Relaxed structures: amorphous Zr75Ba14Al11 oxide

A learned potential made each cell by melting and quenching, and DFT then relaxed it at 0 K.

A cell of the glass, with its volume free (Al4Ba5O65Zr27), relaxed in r2SCAN+rVV10:
101
Lattice="10.8998 0 0 0 10.8998 0 0 0 10.8998" pbc="T T T"
O 8.304 0.162 0.033
O 8.658 8.396 0.024
O 6.961 5.302 0.064
O 3.403 7.412 0.05
Zr 1.972 5.991 0.211
O 3.701 4.704 0.443
Zr 7.384 1.898 0.46
O 9.078 3.101 0.545
Al 7.765 6.875 0.495
O 0.655 1.944 0.566
O 5.581 0.67 0.704
O 9.461 5.829 0.651
O 5.793 3.124 1.074
O 1.124 4.344 1.151
O 3.122 2.232 1.285
Zr 9.477 9.833 1.45
O 2.142 9.448 1.629
O 1.087 7.005 1.735
Zr 1.816 0.63 1.872
Al 4.72 1.868 1.868
Ba 4.984 8.998 1.941
O 10.451 0.514 2.141
Zr 10.287 2.613 2.173
O 7.95 6.94 2.309
O 7.945 1.938 2.452
O 7.677 9.847 2.504
Zr 10.079 6.334 2.558
O 3.869 0.374 2.715
O 10.167 8.452 2.815
Ba 6.813 4.527 2.979
O 1.225 2.279 3.253
O 9.65 4.359 3.401
Zr 1.523 8.415 3.351
Ba 2.59 4.462 3.466
O 4.834 2.597 3.559
O 3.373 7.713 3.643
O 1.473 10.521 3.825
Zr 7.936 8.398 3.973
O 0.776 6.396 4.051
O 6.055 7.704 4.103
Zr 7.901 0.892 4.182
O 9.792 1.871 4.326
Zr 4.344 0.943 4.582
O 9.099 10.167 4.635
O 6.133 10.88 4.623
O 9.112 6.896 4.728
Zr 0.729 1.101 5.014
Al 4.534 7.821 4.954
O 7.469 2.786 5.157
Zr 9.383 3.606 5.47
O 1.454 8.522 5.585
O 2.689 1.441 5.695
O 4.304 9.398 5.848
Zr 0.089 6.919 5.878
O 4.538 6.436 6.02
O 7.404 8.934 6.109
O 0.171 2.784 6.288
O 5.228 1.462 6.503
O 10.251 5.148 6.489
O 2.794 4.062 6.632
Zr 9.241 9.938 6.643
O 0.123 10.896 6.6
O 7.853 0.651 6.72
Zr 5.986 10.237 6.887
O 1.529 6.203 7.147
Ba 7.24 6.508 7.089
O 9.973 8.094 7.218
Zr 2.448 9.408 7.166
O 8.27 3.869 7.318
Zr 3.543 2.386 7.473
Zr 6.869 2.481 7.45
Zr 3.511 5.852 7.597
Zr 0.857 4.225 7.662
O 5.241 3.772 7.808
O 3.567 0.125 7.979
O 3.37 7.947 8.239
O 6.029 8.701 8.346
O 1.775 2.393 8.553
O 1.127 9.488 8.636
O 8.778 9.737 8.688
O 6.23 0.398 8.829
O 5.01 6.087 9.065
O 8.815 6.468 9.14
O 10.562 3.86 9.238
Ba 10.653 0.904 9.264
O 2.257 4.845 9.263
Zr 10.107 8.105 9.351
O 4.094 2.541 9.641
O 7.208 3.019 9.572
Al 4.774 7.803 9.627
Zr 4.287 0.486 9.919
O 0.909 7.231 9.901
Zr 7.158 9.604 9.884
Zr 8.869 4.569 9.957
Zr 5.311 4.315 10.171
O 4.339 9.458 10.228
Zr 2.054 9.032 10.494
O 2.377 0.261 10.622
Zr 2.147 3.08 10.612
O 6.288 7.893 10.799
O 10.883 9.539 10.848

A cell of the glass, with its volume free (Al4Ba5O65Zr27), relaxed in r2SCAN+rVV10:
101
Lattice="11.1855 0 0 0 11.1855 0 0 0 11.1855" pbc="T T T"
Zr 1.807 9.434 0.017
Ba 1.646 2.032 0.101
Zr 5.926 7.032 0.12
O 3.537 10.664 0.067
O 4.066 8.092 0.286
O 0.497 10.902 0.411
O 7.501 5.917 0.731
Zr 6.77 3.976 0.845
Ba 10.15 5.456 0.803
O 0.245 8.224 0.775
O 6.077 10.624 0.922
O 8.671 9.979 0.984
O 8.586 3.117 1.142
O 4.712 5.505 1.084
O 3.699 1.853 1.378
O 1.802 5.957 1.441
Al 10.338 10.449 1.425
O 6.113 2.002 1.676
Zr 4.459 9.566 1.744
Zr 7.709 0.738 1.938
O 9.839 0.939 1.916
O 2.437 9.194 2.068
O 5.59 7.823 2.3
O 0.486 3.312 2.413
Zr 0.996 7.867 2.675
O 6.327 4.443 2.765
O 10.648 9.532 2.928
Zr 4.771 5.913 3.056
Ba 8.015 8.29 3.112
O 3.582 4.12 3.222
Zr 1.601 4.817 3.165
O 11.18 6.156 3.218
Zr 4.296 2.177 3.265
O 4.265 11.041 3.279
O 8.028 2.039 3.534
Zr 10.107 2.447 3.483
O 2.921 6.732 3.607
O 7.267 10.74 3.57
O 9.209 4.295 3.798
Zr 7.363 3.976 4.459
O 5.835 2.5 4.648
O 6.043 6.007 4.662
O 0.865 8.226 4.709
O 9.958 0.672 4.761
O 2.969 1.773 4.808
Zr 10.773 9.892 4.957
Zr 7.069 0.842 5.129
Zr 3.465 10.784 5.139
O 1.788 5.009 5.224
O -0.001 2.851 5.293
O 9.18 8.712 5.418
O 3.649 8.835 5.432
O 1.416 10.671 5.579
Zr 2.577 7.161 5.656
Ba 10.34 5.886 5.798
O 5.234 0.259 5.957
O 8.242 2.506 5.981
O 7.795 5.065 6.247
Zr 1.906 3.21 6.285
Zr 10.036 1.633 6.646
Zr 6.051 6.256 6.68
O 4.081 6.487 6.84
O 7.783 11.101 6.795
O 10.416 10.601 7.017
O 1.252 7.408 7.184
O 6.769 8.028 7.248
O 3.778 3.036 7.299
Zr 8.487 9.137 7.376
O 0.802 1.649 7.538
O 3.213 10.892 7.464
Zr 1.185 10.893 7.618
O 9.891 3.855 7.651
Zr 4.611 1.186 7.782
Zr 7.81 3.633 7.826
O 1.351 4.301 7.771
O 6.477 2.046 7.921
O 6.038 4.723 8.026
O 9.71 7.807 8.107
Al 7.431 0.534 8.513
O 8.923 1.624 8.529
Ba 4.498 8.797 8.682
Al 11.165 4.271 8.821
Zr 0.363 7.632 8.88
Zr 4.369 3.995 9.122
O 8.225 10.209 9.145
O 5.725 0.025 9.164
O 0.962 9.708 9.214
O 3.782 1.844 9.577
O 11.073 5.841 9.602
O 4.815 6.13 9.806
O 8.048 3.853 9.896
O 2.134 7.649 9.996
O 10.887 3.221 10.224
O 2.734 4.413 10.182
Zr 9.12 2.335 10.505
O 6.693 8.593 10.48
O 5.538 3.223 10.609
O 7.638 0.876 10.845
Al 7.491 10.131 10.794
Zr 3.017 6.166 11.045
Zr 5.034 1.149 11.146

A cell of the glass, with its volume free (Al4Ba5O65Zr27), relaxed in r2SCAN+rVV10:
101
Lattice="11.0216 0 0 0 11.0216 0 0 0 11.0216" pbc="T T T"
O 8.457 1.815 0.011
Zr 4.656 3.284 0.177
O 0.209 1.367 0.384
O 6.005 1.513 0.613
Ba 5.169 7.621 0.555
O 3.294 1.813 0.663
O 3.354 4.965 0.745
Zr 8.783 5.91 0.735
O 0.839 9.258 0.754
O 3.372 9.476 0.833
Ba 9.514 10.134 0.792
O 7.565 7.524 1.035
O 1.006 3.589 1.074
Zr 4.56 0.089 1.265
Zr 1.297 5.588 1.274
O 5.993 3.924 1.584
O 9.019 3.866 1.598
Zr 7.394 2.462 1.892
Zr 1.504 1.785 2.009
O 5.9 9.961 2.171
O 10.597 5.888 2.472
O 1.889 7.141 2.508
Zr 1.678 9.479 2.61
O 3.02 0.261 2.746
O 8.426 0.711 2.697
Al 7.349 7.56 2.779
O 0.385 0.189 2.871
O 7.965 5.912 2.885
O 5.726 1.475 3.137
O 8.258 9.007 3.183
O 0.069 2.728 3.351
O 2.826 2.877 3.438
O 5.728 7.528 3.461
Ba 4.776 4.965 3.64
Zr 9.345 4.679 3.738
Zr 6.862 10.793 3.803
O 8.154 2.995 3.863
O 0.127 8.704 3.864
Zr 9.849 1.295 4.141
Zr 0.704 6.727 4.207
O 2.882 8.942 4.25
Zr 3.919 1.341 4.468
O 2.304 5.288 4.517
Zr 4.663 8.598 4.857
Zr 9.284 8.868 4.916
O 4.99 10.668 4.871
Zr 1.371 3.271 4.98
O 10.979 4.87 4.96
O 9.463 6.869 5.016
O 7.898 1.079 5.347
O 10.022 10.717 5.318
O 2.148 1.289 5.372
O 7.396 9.65 5.46
O 5.24 2.806 5.587
O 8.236 4.703 5.622
O 4.329 6.783 5.793
O 10.538 2.466 5.89
Zr 7.31 2.954 5.976
O 1.283 7.284 6.084
Al 8.621 6.182 6.432
Zr 2.58 5.833 6.484
O 2.663 3.705 6.575
Ba 1.164 9.876 6.64
O 7.205 7.041 7.041
O 4.722 8.965 6.978
O 9.24 8.984 7.087
Zr 8.49 10.944 7.085
O 6.419 4.179 7.528
O 3.935 1.313 7.648
Al 10.07 2.271 7.605
Zr 4.466 3.261 7.582
O 8.306 2.21 7.658
O 6.509 0.372 7.828
O 10.348 0.549 7.83
O 4.164 5.419 7.804
Zr 5.317 7.164 7.782
O 9.526 6.33 7.901
Zr 4.661 10.577 8.216
O 1.612 5.546 8.346
Zr 8.315 8.173 8.756
O 0.624 8.375 8.908
O 2.723 10.224 8.927
O 10.658 3.119 9.018
Zr 0.004 6.494 9.185
O 6.392 8.08 9.246
Ba 1.763 1.564 9.261
Al 6.708 4.373 9.283
O 3.732 7.565 9.292
O 8.248 10.246 9.299
O 3.409 3.5 9.426
O 5.923 2.759 9.496
Zr 3.222 5.56 9.697
Zr 6.993 0.938 9.811
O 5.37 5.274 10.048
O 5.299 10.745 10.144
O 8.087 4.792 10.237
Zr 2.106 8.798 10.223
O 9.412 7.482 10.311
O 1.726 6.735 10.684
O 10.658 5.288 10.896
Zr 10.208 3.087 10.993

A cell of the glass, with its volume free (Al4Ba5O65Zr27), relaxed in r2SCAN+rVV10:
101
Lattice="11.0663 0 0 0 11.0663 0 0 0 11.0663" pbc="T T T"
Zr 10.567 0.012 0.262
O 7.444 0.398 0.288
Zr 3.706 9.271 0.35
Zr 7.39 9.375 0.368
O 10.224 4.543 0.511
O 2.563 7.621 0.56
Zr 0.713 3.238 0.748
O 5.521 8.834 0.815
O 9.447 9.14 0.789
O 3.283 0.018 0.973
O 1.1 1.264 0.998
Ba 4.612 3.58 1.226
O 7.71 2.987 1.357
O 7.091 6.222 1.422
O 0.762 9.846 1.368
O 1.907 4.463 1.864
O 4.341 6.217 2.091
O 9.69 0.607 2.152
Zr 7.462 1.099 2.245
Zr 2.393 6.429 2.186
O 0.22 7.036 2.167
O 5.565 1.367 2.416
O 7.452 9.979 2.399
Zr 1.816 0.06 2.622
Zr 10.552 8.732 2.637
O 10.985 2.951 2.801
Al 5.937 6.379 2.754
O 3.029 1.845 3.07
Ba 9.013 4.85 3.303
O 3.356 10.126 3.445
O 6.236 4.891 3.679
Zr 1.699 3.236 3.895
O 0.83 9.64 3.892
Zr 10.087 1.407 4.035
O 3.344 4.509 4.036
O 2.538 7.256 4.037
O 6.096 7.652 4.031
Zr 4.532 0.691 4.058
O 8.121 2.135 4.083
O 9.151 7.979 4.094
Zr 7.387 9.288 4.265
O 1.04 1.109 4.401
O 6.447 0.067 4.697
Al 4.991 4.263 4.698
O 0.76 4.957 4.798
O 9.185 10.633 4.761
O 5.214 2.545 5.067
Zr 2.401 8.976 5.156
O 10.354 2.68 5.608
Zr 2.484 5.782 5.603
O 4.478 9.376 5.635
O 3.456 0.6 5.784
Zr 6.999 1.827 5.883
O 2.101 3.111 5.95
O 0.591 7.794 5.947
O 4.585 5.389 6.027
O 9.435 5.432 6.08
Zr 5.322 7.46 6.121
Zr 9.771 7.48 6.088
O 7.423 8.549 6.169
O 3.24 7.465 6.51
Al 9.38 10.678 6.476
Zr 1.681 1.242 6.605
O 7.003 3.584 6.831
Zr 0.124 4.118 6.761
O 10.906 0.304 6.998
O 8.402 0.901 7.124
O 2.066 9.96 7.063
O 1.719 5.268 7.43
O 9.573 9.195 7.364
O 5.733 0.814 7.525
O 6.544 6.446 7.513
Zr 4.209 10.446 7.456
Zr 8.088 5.067 7.725
O 5.346 8.632 7.873
O 0.666 2.468 8.013
Ba 4.338 3.474 8.094
O 9.024 6.927 8.069
O 3.015 1.131 8.223
Zr 7.409 8.314 8.245
O 9.711 3.892 8.321
Zr 0.439 9.673 8.38
Zr 9.912 1.689 8.486
Ba 3.12 6.839 9.068
O 0.773 7.982 9.147
O 7.928 2.261 9.318
O 7.097 9.981 9.39
O 9.843 10.847 9.413
Zr 6.547 0.866 9.484
O 3.806 9.98 9.559
O 7.802 5.06 9.885
O 1.178 10.865 9.892
O 4.881 1.69 10.188
O 7.402 7.62 10.224
Zr 2.766 1.056 10.289
O 5.08 5.423 10.257
O 2.337 3.035 10.548
O 10.26 2.097 10.58
Ba 10.115 6.883 10.557
Zr 8.668 3.487 10.812
Al 6.597 6.107 10.773

A cell of the glass, with its volume free (Al4Ba5O65Zr27), relaxed in r2SCAN+rVV10:
101
Lattice="11.1588 0 0 0 11.1588 0 0 0 11.1588" pbc="T T T"
Zr 3.078 0.789 0.108
O 4.732 6.105 0.316
O 1.63 7.852 0.274
O 7.716 1.458 0.595
O 9.787 3.057 0.553
Zr 8.308 7.999 0.551
O 1.392 10.755 0.678
O 4.738 10.84 0.683
O 0.175 5.723 0.821
Ba 2.783 4.352 1.119
O 8.629 6.118 1.092
Ba 4.089 8.442 1.411
Zr 6.494 5.277 1.525
O 10.673 0.914 1.921
O 6.401 7.391 1.9
O 2.678 1.398 1.98
Zr 9.948 4.621 2.006
Zr 0.74 7.252 2.102
O 0.664 3.708 2.273
O 7.937 3.979 2.32
Zr 8.637 1.813 2.431
O 5.104 4.34 2.416
O 8.538 8.569 2.537
O 0.371 9.167 2.572
Zr 1.326 0.028 2.766
O 2.424 6.738 2.944
O 8.683 11.107 3.33
O 10.68 6.068 3.446
Al 7.008 8.141 3.373
O 9.847 3.004 3.613
O 2.972 10.225 3.661
Ba 4.493 2.32 3.829
Zr 9.874 9.45 3.81
O 7.12 1.797 3.852
O 6.108 9.579 3.975
O 2.605 4.163 4.058
Zr 0.754 3.224 4.174
O 0.054 10.842 4.423
O 1.741 1.459 4.634
O 7.064 6.959 4.643
Zr 7.334 0.05 4.884
Zr 2.959 5.936 4.858
O 4.148 7.769 4.999
O 10.522 8.035 5.134
Zr 4.261 9.774 5.087
Ba 8.136 3.964 5.326
Al 10.886 6.215 5.331
O 8.525 9.616 5.426
O 4.851 5.375 5.478
O 0.083 4.445 5.576
O 5.369 0.32 5.685
O 1.405 6.763 6.028
Zr 1.104 0.011 6.051
Zr 5.823 7.102 6.159
O 5.968 3.033 6.311
O 9.429 6.187 6.478
O 2.864 10.213 6.629
O 7.943 0.936 6.724
O 2.738 4.851 6.858
Zr 9.494 8.446 6.867
O 0.038 1.406 6.966
O 5.298 8.989 7.065
O 10.868 10.043 7.104
Zr 4.622 4.242 7.228
O 7.526 7.759 7.335
Zr 5.824 1.364 7.442
Al 2.07 6.479 7.708
O 4.074 2.266 7.836
O 6.198 5.675 7.75
Zr 9.676 0.405 7.971
O 3.795 6.951 7.987
O 8.261 3.961 8.101
Ba 1.27 3.233 8.182
Zr 8.39 5.953 8.266
Zr 3.523 9.099 8.338
O 8.536 9.917 8.274
O 9.927 7.43 8.647
O 1.651 8.239 8.627
Zr 6.796 9.095 8.814
O 5.76 10.921 8.885
O 1.248 5.634 9.02
O 6.631 2.167 9.336
O 4.404 4.453 9.31
O 9.759 1.917 9.376
Zr 5.216 6.406 9.641
O 2.726 10.423 9.702
O 4.891 8.448 9.762
O 10.759 10.88 9.818
O 9.526 5.13 9.872
O 7.237 7.166 9.879
Zr 8.449 3.31 10.032
Al 5.443 3.281 10.088
Zr 11.003 6.481 10.123
Zr 0.952 9.422 10.285
O 1.548 2.111 10.583
Zr 6.285 0.389 10.84
O 6.687 4.359 10.767
O 7.288 9.727 10.82
O 4.615 2.13 11.043
Zr 10.955 1.346 11.13
O 10.233 8.264 11.154

A cell of the glass, with its volume free (Al4Ba5O65Zr27), relaxed in r2SCAN+rVV10:
101
Lattice="11.1589 0 0 0 11.1589 0 0 0 11.1589" pbc="T T T"
O 6.842 3.327 0.027
O 10.512 7.681 0.306
O 11.124 10.838 0.255
O 4.23 2.989 0.383
O 0.691 5.363 0.361
Zr 5.412 4.92 0.487
Zr 3.803 9.85 0.612
Zr 10.781 1.775 0.719
O 1.386 2.692 0.805
O 3.46 5.583 0.862
O 9.527 3.485 1.042
O 5.679 9.902 1.132
Zr 10.146 5.738 1.341
O 2.103 8.619 1.322
Zr 7.546 10.422 1.27
Zr 0.138 9.196 1.429
O 8.81 0.971 1.515
O 5.629 6.759 1.533
O 2.857 0.196 1.747
Zr 1.953 4.454 1.733
O 5.984 1.475 1.791
Zr 7.683 2.779 1.881
O 9.304 9.391 2.234
Zr 3.958 1.813 2.283
O 6.352 4.357 2.326
Zr 3.789 7.167 2.405
O 8.583 6.513 2.608
O 10.909 1.537 2.835
O 0.104 4.606 2.862
O 4.005 9.17 2.905
O 11.007 7.364 3.047
O 3.141 3.383 3.051
O 2.289 6.026 3.147
O 0.449 10.245 3.155
Zr 6.657 6.175 3.261
O 7.584 10.794 3.353
Zr 9.593 0.048 3.558
Zr 2.429 10.235 3.593
O 8.484 3.156 3.708
Zr 9.209 8.037 3.892
Zr 10.583 3.123 3.993
O 4.814 6.63 3.999
O 3.626 0.813 4.146
Al 1.119 6.822 4.16
O 7.279 7.851 4.597
O 2.031 8.262 4.649
O 7.3 5.27 4.95
O 9.63 9.726 5.034
Ba 5.823 10.157 5.107
O 9.49 1.305 5.193
O 0.934 2.345 5.335
O 0.914 5.986 5.681
O 2.185 10.525 5.662
Zr 7.801 3.472 5.843
O 10.015 3.918 5.765
Ba 3.737 5.262 5.904
O 9.536 7.266 5.889
Zr 2.629 1.356 6.013
O 6.818 1.456 6.061
Al 1.974 8.897 6.307
Zr 7.444 6.688 6.46
Al 8.468 0.789 6.619
O 6.044 3.799 6.628
O 3.691 2.838 6.744
Zr 10.877 2.243 7.042
Zr 10.579 5.57 6.96
O 5.585 6.89 7.023
O 4.349 0.435 7.121
Al 5.382 2.172 7.067
Zr 9.751 9.114 7.05
O 0.514 8.818 7.223
O 7.881 10.387 7.155
O 8.453 5.154 7.296
O 10.227 0.195 7.381
O 3.292 8.615 7.431
O 8.784 2.337 7.452
O 1.447 1.292 7.786
O 0.194 3.978 8.015
O 8.071 7.98 8.135
O 3.302 5.874 8.61
O 5.638 9.345 8.633
Zr 3.78 10.253 8.563
O 10.423 6.682 8.655
O 5.61 2.211 8.813
Zr 4.784 7.126 8.857
Zr 7.428 9.939 9.131
O 9.788 9.568 9.17
Zr 0.134 11.035 9.197
Ba 2.437 3.345 9.347
O 1.907 10.181 9.441
Ba 8.67 3.757 9.527
O 10.711 1.749 9.808
Ba 1.524 7.346 9.807
O 5.88 5.883 9.981
Zr 9.078 7.473 9.991
O 3.886 8.477 10.25
O 4.211 0.178 10.362
O 7.246 0.316 10.477
Zr 5.647 1.673 10.636
O 7.859 8.917 10.875
O 8.741 5.835 11.025
